Relaxed structures from a DFT study of benzene adsorbed on bare Rh(111)

They can include metastable forms and reference structures, such as a clean host or a free molecule. Learned potentials proposed many of the starting structures, and made any amorphous part.

A slab (C6H6Rh64), relaxed in rev-vdW-DF2 with the first 32 atoms held:
76
Lattice="10.7806 0 0 -5.3903 9.3363 0 0 0 27.1674" pbc="T T F"
Rh 0 1.556 5.031
Rh 2.696 1.556 5.031
Rh 5.39 1.556 5.031
Rh 8.086 1.556 5.031
Rh -1.347 3.89 5.031
Rh 1.347 3.89 5.031
Rh 4.043 3.89 5.031
Rh 6.737 3.89 5.031
Rh -2.696 6.224 5.031
Rh 0 6.224 5.031
Rh 2.696 6.224 5.031
Rh 5.39 6.224 5.031
Rh -4.043 8.559 5.031
Rh -1.347 8.559 5.031
Rh 1.347 8.559 5.031
Rh 4.043 8.559 5.031
Rh 1.347 0.778 7.232
Rh 4.043 0.778 7.232
Rh 6.737 0.778 7.232
Rh 9.433 0.778 7.232
Rh 0 3.112 7.232
Rh 2.696 3.112 7.232
Rh 5.39 3.112 7.232
Rh 8.086 3.112 7.232
Rh -1.347 5.447 7.232
Rh 1.347 5.447 7.232
Rh 4.043 5.447 7.232
Rh 6.738 5.447 7.232
Rh -2.696 7.78 7.232
Rh 0 7.78 7.232
Rh 2.696 7.78 7.232
Rh 5.39 7.78 7.232
Rh 5.384 0.004 9.39
Rh 8.08 0.018 9.393
Rh 10.775 0.004 9.391
Rh 1.337 2.34 9.387
Rh 4.042 2.34 9.388
Rh -1.356 2.356 9.41
Rh 6.736 2.355 9.41
Rh -0.023 4.664 9.41
Rh 2.689 4.671 9.391
Rh 5.404 4.665 9.409
Rh 8.08 4.671 9.434
Rh -4.033 6.992 9.409
Rh -1.367 6.993 9.411
Rh 1.329 6.998 9.394
Rh 4.053 6.997 9.392
Rh -2.701 9.334 9.388
Rh 8.078 1.525 11.539
Rh 0.023 6.246 11.539
Rh 5.344 6.251 11.541
Rh 0.012 1.547 11.553
Rh 5.364 1.548 11.55
Rh 2.689 1.559 11.555
Rh 1.362 3.884 11.553
Rh 4.01 3.886 11.552
Rh 2.686 6.231 11.554
Rh -4.056 8.589 11.552
Rh -1.354 8.585 11.551
Rh 1.343 8.561 11.555
Rh 4.032 8.563 11.554
Rh -1.319 3.874 11.729
Rh 6.696 3.878 11.731
Rh -2.706 6.266 11.731
C -1.973 3.424 13.765
C 7.348 3.424 13.765
C -1.257 4.664 13.765
C 6.632 4.664 13.766
C -3.418 5.929 13.766
C -1.986 5.928 13.765
H 6.845 2.522 14.124
H 9.311 2.522 14.123
H -0.224 4.678 14.123
H 5.601 4.679 14.127
H -1.456 6.814 14.124
H 6.834 6.815 14.127

A slab (C6H6Rh64), relaxed in vdW-DF2 with the first 32 atoms held:
76
Lattice="11.1738 0 0 -5.5869 9.6768 0 0 0 28.1583" pbc="T T F"
Rh 0 1.612 5.215
Rh 2.794 1.612 5.215
Rh 5.587 1.612 5.215
Rh 8.381 1.612 5.215
Rh -1.396 4.032 5.215
Rh 1.396 4.032 5.215
Rh 4.19 4.032 5.215
Rh 6.983 4.032 5.215
Rh -2.794 6.451 5.215
Rh 0 6.451 5.215
Rh 2.794 6.451 5.215
Rh 5.587 6.451 5.215
Rh -4.19 8.871 5.215
Rh -1.396 8.871 5.215
Rh 1.396 8.871 5.215
Rh 4.19 8.871 5.215
Rh 1.396 0.806 7.495
Rh 4.19 0.806 7.495
Rh 6.983 0.806 7.495
Rh 9.777 0.806 7.495
Rh 0 3.226 7.495
Rh 2.794 3.226 7.495
Rh 5.587 3.226 7.495
Rh 8.381 3.226 7.495
Rh -1.396 5.645 7.495
Rh 1.396 5.645 7.495
Rh 4.19 5.645 7.495
Rh 6.983 5.645 7.495
Rh -2.794 8.064 7.495
Rh 0 8.064 7.495
Rh 2.794 8.064 7.495
Rh 5.587 8.064 7.495
Rh 5.579 0.004 9.727
Rh 8.375 0.019 9.725
Rh 11.169 0.004 9.729
Rh 1.386 2.426 9.724
Rh 4.191 2.426 9.724
Rh 2.788 4.841 9.728
Rh 1.377 7.253 9.725
Rh 4.202 7.251 9.723
Rh -2.799 9.673 9.724
Rh -1.406 2.45 9.757
Rh 6.983 2.447 9.758
Rh -0.031 4.832 9.757
Rh 5.609 4.831 9.756
Rh 8.375 4.842 9.78
Rh -4.173 7.242 9.756
Rh -1.422 7.244 9.758
Rh 8.373 1.565 11.943
Rh 0.038 6.481 11.944
Rh 5.526 6.486 11.947
Rh 0.014 1.602 11.972
Rh 2.787 1.617 11.974
Rh 5.557 1.603 11.97
Rh 1.413 4.026 11.972
Rh 4.154 4.026 11.971
Rh 2.784 6.459 11.971
Rh -4.203 8.905 11.971
Rh -1.403 8.901 11.97
Rh 1.393 8.873 11.972
Rh 4.178 8.875 11.971
Rh -1.365 4.013 12.191
Rh 6.934 4.018 12.192
Rh -2.806 6.501 12.192
C -2.079 3.603 14.348
C 7.639 3.603 14.346
C -1.366 4.836 14.348
C 6.926 4.837 14.345
C -3.519 6.099 14.346
C -2.094 6.098 14.347
H 7.133 2.698 14.655
H 9.601 2.697 14.656
H -0.329 4.851 14.656
H 5.889 4.852 14.654
H -1.562 6.989 14.654
H 7.124 6.99 14.654
